Relaxed point defects in Ga2O3 (C2/m)

Each is one defect in a periodic cell, named by the atoms that it adds and removes. Nearby atoms may have rearranged, and its site needn't be the most stable one. Unless it was free, the lattice is the bulk crystal's, which may come from another functional.

One Ga vacancy (Ga39O60, net moment 1 μB), relaxed in r2SCAN:
99
Lattice="4.7393 -7.5977 5.6425 4.7393 7.5977 5.6425 6.7019 0 22.5649" pbc="T T T"
Ga 1.515 -1.481 1.816
O 1.438 0.001 3.031
Ga 3.145 -0.009 3.845
Ga 3.224 -3.04 3.863
O 2.862 -1.525 5.026
O 2.87 1.527 5.009
Ga 3.375 -1.527 6.771
Ga 3.367 1.515 6.761
O 4.344 -3.044 7.106
O 4.349 -0.004 7.087
O 4.336 3.031 7.096
Ga 6.244 3.047 7.447
O 6.117 -4.545 8.816
O 6.102 -1.515 8.817
O 6.098 1.506 8.823
O 6.091 4.535 8.839
Ga 7.983 -1.521 9.522
Ga 7.979 1.505 9.522
O 3.773 0.002 9.801
Ga 4.76 -1.519 10.104
Ga 4.747 1.545 10.103
Ga 4.885 -4.556 10.154
O 7.625 -3.054 10.661
O 7.665 -0.005 10.691
O 7.647 3.028 10.679
O 5.228 -1.51 11.876
O 5.22 1.511 11.877
Ga 8.083 -3.045 12.448
Ga 8.108 3.026 12.447
Ga 8.119 -0.012 12.497
O 9.105 -1.542 12.641
O 9.082 1.519 12.803
Ga 4.857 -0.006 13.034
O 6.7 -6.153 13.644
O 6.719 -3.088 13.721
O 6.726 0.036 13.743
O 6.72 6.092 13.677
O 6.769 3.011 13.773
Ga 6.493 1.469 15.143
Ga 6.612 -4.51 15.175
Ga 6.621 -1.514 15.182
Ga 6.638 4.501 15.176
O 8.423 -1.543 15.368
O 8.501 -4.536 15.483
O 8.542 4.517 15.479
O 8.547 1.46 15.642
Ga 9.454 -2.917 15.753
O 6.153 -3.045 16.328
O 6.153 0.011 16.326
O 6.277 2.994 16.319
O 8.94 0.582 16.574
O 9.949 -3.036 17.557
O 9.942 3.051 17.579
Ga 6.697 -3.037 18.07
Ga 6.73 0.006 18.059
Ga 6.684 3.058 18.108
O 7.703 -4.552 18.337
O 7.737 -1.517 18.317
O 7.703 4.566 18.341
O 7.686 1.542 18.437
Ga 9.602 -4.601 18.669
Ga 9.601 4.611 18.705
Ga 9.545 1.668 18.831
Ga 9.544 -1.71 18.863
O 9.413 -0.022 19.936
O 9.392 -6.078 20.088
O 9.439 6.088 20.093
O 9.447 -3.103 20.169
O 9.427 3.057 20.155
Ga 11.363 -0.008 20.727
O 7.138 -1.542 21.046
O 7.12 1.515 21.112
Ga 8.1 -0.012 21.356
Ga 8.085 -3.054 21.474
Ga 8.078 3.042 21.457
O 11.013 -1.532 21.891
O 10.993 1.506 21.883
O 8.65 -0.018 23.077
O 8.592 -3.04 23.214
O 8.555 3.014 23.21
Ga 11.427 -1.516 23.694
Ga 11.443 1.523 23.677
O 12.434 -0.001 23.961
Ga 8.245 1.444 24.345
O 10.104 -4.581 25.041
O 10.148 -1.585 25.017
O 10.159 1.58 24.999
O 10.118 4.579 25.019
Ga 9.963 3.032 26.398
O 11.805 -0.012 26.746
O 11.845 -3.045 26.767
O 11.849 3.04 26.767
Ga 12.825 -1.514 27.034
Ga 12.795 1.497 27.051
O 13.287 -1.524 28.813
O 13.289 1.528 28.82
Ga 12.966 -3.045 29.979
Ga 12.974 -0.001 29.971
O 14.868 -0.007 30.659
